Relaxed structures: Sr2ZnSb2

In Sr2ZnSb2, one Sb atom in 12 was replaced by Ge, Sn or Te. All runs used one cell of 30 atoms, in which the atoms and the lattice relaxed.

Sr2ZnSb2 (Ibam), relaxed in r2SCAN:
{"group": "Ibam", "cell": {"a": 6.927, "b": 13.612, "c": 6.783}, "sites": [["Sb", "8j", 0.2147, 0.3846, 0.5], ["Sr", "8j", 0.2038, 0.1366, 0.5], ["Zn", "4b", 0, 0.5, 0.25]]}

Ge substituting for Sb in Sr2ZnSb2 (Ibam), 1 in 12, relaxed in r2SCAN:
30
Lattice="3.4465 6.7879 -3.3777 -3.4517 6.7884 3.3735 6.9017 -0.0069 13.5059" pbc="T T T"
Zn 3.531 6.875 -1.573
Sb 1.948 5.211 0
Sr 1.409 8.65 0.007
Zn 3.519 6.854 1.582
Sr 1.446 4.851 3.338
Ge 1.456 1.505 3.386
Sb -1.957 5.225 3.385
Sb 4.924 5.209 3.368
Sb 1.95 8.335 3.364
Sr -1.421 8.643 3.448
Sr 2.034 11.72 3.37
Zn 3.435 6.792 5.036
Sr 2.025 1.847 6.675
Sr 5.489 4.931 6.744
Sb 1.955 5.222 6.737
Sb 4.918 8.352 6.733
Sr 1.323 8.621 6.742
Sr 4.849 11.71 6.746
Zn 3.44 6.793 8.423
Sr 4.853 1.852 10.13
Sb 4.933 5.223 10.121
Sb 1.958 8.346 10.124
Sb 8.86 8.341 10.142
Sr 5.487 8.64 10.127
Sb 5.413 12.008 10.136
Sr 8.335 4.942 10.169
Zn 3.451 6.78 11.822
Sr 5.492 4.921 13.514
Sb 4.93 8.352 13.514
Zn 3.461 6.79 15.214

Ge substituting for Sb in Sr2ZnSb2 (Ibam), 1 in 12, relaxed in PBEsol (doubtful: it relaxed to a cell whose proportions differ from the given one's by over 8%):
30
Lattice="3.4017 6.7092 -3.3342 -3.4124 6.7126 3.3301 6.8165 -0.0095 13.331" pbc="T T T"
Zn 3.477 6.786 -1.566
Sb 1.915 5.142 -0.002
Sr 1.406 8.55 0.005
Zn 3.464 6.764 1.576
Ge 1.443 1.496 3.344
Sr 1.426 4.792 3.299
Sb 4.869 5.131 3.327
Sb -1.929 5.157 3.34
Sb 1.912 8.25 3.32
Sr 2.001 11.597 3.328
Sr -1.411 8.543 3.408
Zn 3.389 6.712 4.969
Sr 1.996 1.818 6.585
Sb 4.86 8.27 6.642
Sr 5.413 4.88 6.656
Sb 1.927 5.145 6.652
Sr 1.303 8.512 6.654
Sr 4.791 11.583 6.66
Zn 3.396 6.716 8.315
Sr 4.797 1.825 9.998
Sr 8.233 4.887 10.031
Sb 4.878 5.151 9.992
Sb 1.926 8.265 9.994
Sb 8.738 8.255 10.008
Sr 5.413 8.537 9.995
Sb 5.334 11.859 10.006
Zn 3.407 6.706 11.67
Sr 5.415 4.869 13.339
Sb 4.881 8.27 13.341
Zn 3.416 6.716 15.017

Ge substituting for Sb in Sr2ZnSb2 (Ibam), 1 in 12, relaxed in HSE06:
30
Lattice="3.46 6.7817 -3.3539 -3.4521 6.7952 3.3891 6.9479 0.0391 13.5226" pbc="T T T"
Zn 3.551 6.887 -1.546
Sb 1.96 5.206 0.026
Sr 1.4 8.654 0.028
Zn 3.527 6.844 1.618
Ge 1.474 1.524 3.393
Sr 1.449 4.859 3.368
Sb -1.952 5.23 3.407
Sb 4.952 5.218 3.4
Sb 1.971 8.354 3.383
Sr 2.072 11.727 3.412
Sr -1.404 8.653 3.453
Zn 3.465 6.816 5.066
Sr 2.059 1.869 6.681
Sr 5.543 4.957 6.777
Sb 1.977 5.24 6.766
Sb 4.955 8.384 6.759
Sr 1.336 8.645 6.772
Sr 4.879 11.737 6.802
Zn 3.47 6.817 8.451
Sr 4.874 1.889 10.142
Sb 1.99 8.387 10.148
Sr 8.376 4.981 10.21
Sb 4.973 5.252 10.154
Sb 8.915 8.381 10.177
Sr 5.544 8.676 10.153
Sb 5.462 12.036 10.186
Zn 3.492 6.826 11.853
Sr 5.551 4.96 13.544
Sb 4.976 8.401 13.545
Zn 3.5 6.83 15.241

Sn substituting for Sb in Sr2ZnSb2 (Ibam), 1 in 12, relaxed in r2SCAN:
30
Lattice="3.4786 6.8272 -3.3914 -3.4393 6.8065 3.3898 6.9304 0.0184 13.5752" pbc="T T T"
Zn 3.518 6.862 -1.666
Sb 1.985 5.244 -0.002
Sr 1.423 8.659 -0.007
Zn 3.533 6.859 1.66
Sn 1.501 1.583 3.386
Sr 1.447 4.983 3.375
Sb -1.956 5.214 3.379
Sb 4.978 5.268 3.412
Sb 1.981 8.386 3.396
Sr -1.408 8.675 3.393
Sr 2.067 11.757 3.382
Zn 3.482 6.835 5.083
Sr 2.054 1.875 6.778
Sr 5.53 4.969 6.791
Sb 1.985 5.272 6.788
Sb 4.966 8.405 6.786
Sr 1.459 8.717 6.792
Zn 3.48 6.826 8.483
Sr 4.878 1.874 10.183
Sr 1.437 4.963 10.18
Sr 8.368 4.973 10.201
Sb 4.97 5.257 10.179
Sb 2.006 8.393 10.19
Sb 8.893 8.391 10.166
Sr 5.526 8.691 10.183
Sb 5.477 12.072 10.182
Zn 3.49 6.816 11.885
Sr 5.535 4.939 13.58
Sb 4.973 8.386 13.579
Zn 3.487 6.81 15.279

Sn substituting for Sb in Sr2ZnSb2 (Ibam), 1 in 12, relaxed in PBEsol (doubtful: it relaxed to a cell whose proportions differ from the given one's by over 8%):
30
Lattice="3.4344 6.746 -3.3459 -3.3981 6.7267 3.3442 6.8434 0.0167 13.3911" pbc="T T T"
Zn 3.467 6.775 -1.651
Sb 1.954 5.171 -0.002
Sr 1.416 8.554 -0.007
Zn 3.48 6.772 1.643
Sn 1.49 1.579 3.34
Sr 1.428 4.928 3.333
Sb -1.926 5.139 3.333
Sb 1.945 8.3 3.35
Sr -1.397 8.568 3.348
Sr 2.038 11.63 3.336
Sb 4.922 5.19 3.365
Zn 3.437 6.754 5.012
Sr 2.022 1.846 6.685
Sr 5.454 4.915 6.698
Sb 1.957 5.193 6.695
Sb 4.91 8.319 6.693
Sr 1.442 8.605 6.7
Zn 3.437 6.746 8.369
Sr 4.821 1.845 10.045
Sr 1.423 4.91 10.041
Sb 4.915 5.18 10.042
Sb 8.77 8.303 10.027
Sr 5.45 8.582 10.046
Sb 5.399 11.916 10.045
Sr 8.266 4.916 10.059
Sb 1.972 8.307 10.052
Zn 3.445 6.735 11.725
Sr 5.46 4.885 13.397
Sb 4.92 8.299 13.397
Zn 3.442 6.731 15.073

Sn substituting for Sb in Sr2ZnSb2 (Ibam), 1 in 12, relaxed in HSE06:
30
Lattice="3.486 6.8182 -3.3724 -3.4441 6.8113 3.4012 6.9722 0.0499 13.5903" pbc="T T T"
Zn 3.532 6.872 -1.649
Sb 1.995 5.237 0.023
Sr 1.411 8.659 0.006
Zn 3.535 6.847 1.69
Sn 1.511 1.6 3.389
Sr 1.439 4.991 3.403
Sb -1.953 5.214 3.394
Sb 5 5.272 3.433
Sb 1.993 8.399 3.411
Sr -1.395 8.683 3.396
Sr 2.094 11.758 3.411
Zn 3.504 6.851 5.104
Sr 2.091 1.893 6.782
Sr 5.576 4.984 6.818
Sb 2.001 5.283 6.808
Sb 4.99 8.424 6.808
Sr 1.466 8.732 6.821
Sr 4.933 11.801 6.834
Zn 3.504 6.837 8.508
Sr 4.893 1.896 10.196
Sr 8.399 4.996 10.236
Sb 5.002 5.27 10.206
Sb 2.032 8.419 10.212
Sb 8.933 8.414 10.191
Sr 5.572 8.712 10.205
Sb 5.512 12.082 10.223
Zn 3.525 6.844 11.912
Sr 5.588 4.962 13.608
Sb 5.011 8.42 13.607
Zn 3.52 6.836 15.301

Te substituting for Sb in Sr2ZnSb2 (Ibam), 1 in 12, relaxed in r2SCAN:
30
Lattice="3.4553 6.8163 -3.4045 -3.4411 6.809 3.4043 6.8987 0.007 13.62" pbc="T T T"
Zn 3.379 6.722 -1.792
Sb 1.98 5.241 0.006
Sr 1.41 8.652 -0.004
Zn 3.389 6.746 1.783
Te 1.553 1.612 3.408
Sb -1.93 5.226 3.41
Sb 4.958 5.253 3.4
Sb 1.978 8.412 3.393
Sr -1.412 8.666 3.363
Sr 2.018 11.753 3.41
Sr 1.41 4.969 3.46
Sr 5.489 8.695 3.451
Zn 3.463 6.819 5.122
Sr 5.482 4.965 6.817
Sb 1.936 5.26 6.807
Sb 4.957 8.403 6.819
Sr 1.498 8.704 6.819
Zn 3.46 6.821 8.521
Sr 4.879 1.87 10.21
Sr 8.29 4.927 10.16
Sr 1.44 4.961 10.213
Sb 4.945 5.241 10.211
Sb 1.961 8.406 10.21
Sb 8.898 8.421 10.234
Sr 5.49 8.684 10.213
Sb 5.427 12.059 10.212
Zn 3.455 6.824 11.906
Sr 5.48 4.973 13.606
Sb 4.956 8.391 13.613
Zn 3.455 6.81 15.313

Te substituting for Sb in Sr2ZnSb2 (Ibam), 1 in 12, relaxed in PBEsol (doubtful: it relaxed to a cell whose proportions differ from the given one's by over 8%):
30
Lattice="3.4098 6.7328 -3.3579 -3.403 6.7297 3.3587 6.813 0.0043 13.4337" pbc="T T T"
Zn 3.351 6.657 -1.75
Sb 1.941 5.162 0.006
Sr 1.389 8.543 -0.004
Zn 3.355 6.676 1.744
Sb 1.946 8.323 3.346
Sr -1.401 8.556 3.318
Te 1.53 1.595 3.36
Sr 1.397 4.912 3.403
Sb -1.905 5.152 3.365
Sb 4.899 5.173 3.354
Sr 5.412 8.581 3.404
Sr 1.983 11.614 3.364
Zn 3.415 6.734 5.051
Sr 5.407 4.908 6.725
Sb 1.9 5.183 6.714
Sb 4.898 8.312 6.726
Sr 1.474 8.59 6.725
Zn 3.412 6.737 8.404
Sr 8.194 4.877 10.033
Sr 4.823 1.84 10.071
Sr 1.421 4.905 10.075
Sb 4.886 5.163 10.073
Sb 1.924 8.317 10.069
Sb 8.78 8.333 10.095
Sr 5.413 8.571 10.074
Sb 5.345 11.899 10.073
Zn 3.406 6.74 11.743
Sr 5.403 4.919 13.421
Sb 4.893 8.303 13.427
Zn 3.407 6.727 15.108

Te substituting for Sb in Sr2ZnSb2 (Ibam), 1 in 12, relaxed in HSE06:
30
Lattice="3.4598 6.8127 -3.4105 -3.4489 6.8072 3.4107 6.9095 0.0057 13.6431" pbc="T T T"
Zn 3.391 6.725 -1.788
Sb 1.979 5.241 0.005
Sr 1.393 8.653 -0.004
Zn 3.399 6.75 1.78
Te 1.557 1.605 3.414
Sb -1.928 5.226 3.419
Sb 4.969 5.251 3.405
Sb 1.972 8.404 3.398
Sr -1.405 8.668 3.366
Sr 2.027 11.736 3.417
Sr 1.403 4.964 3.464
Sr 5.506 8.694 3.461
Zn 3.467 6.813 5.131
Sr 5.5 4.956 6.828
Sb 1.931 5.258 6.818
Sb 4.965 8.399 6.831
Sr 1.491 8.706 6.83
Zn 3.463 6.816 8.534
Sr 4.876 1.872 10.227
Sr 8.291 4.921 10.179
Sr 1.43 4.953 10.231
Sb 4.953 5.237 10.229
Sb 1.957 8.402 10.226
Sr 5.507 8.683 10.231
Sb 5.429 12.052 10.231
Sb 8.91 8.417 10.253
Zn 3.456 6.821 11.925
Sr 5.496 4.967 13.63
Sb 4.962 8.387 13.637
Zn 3.458 6.805 15.342
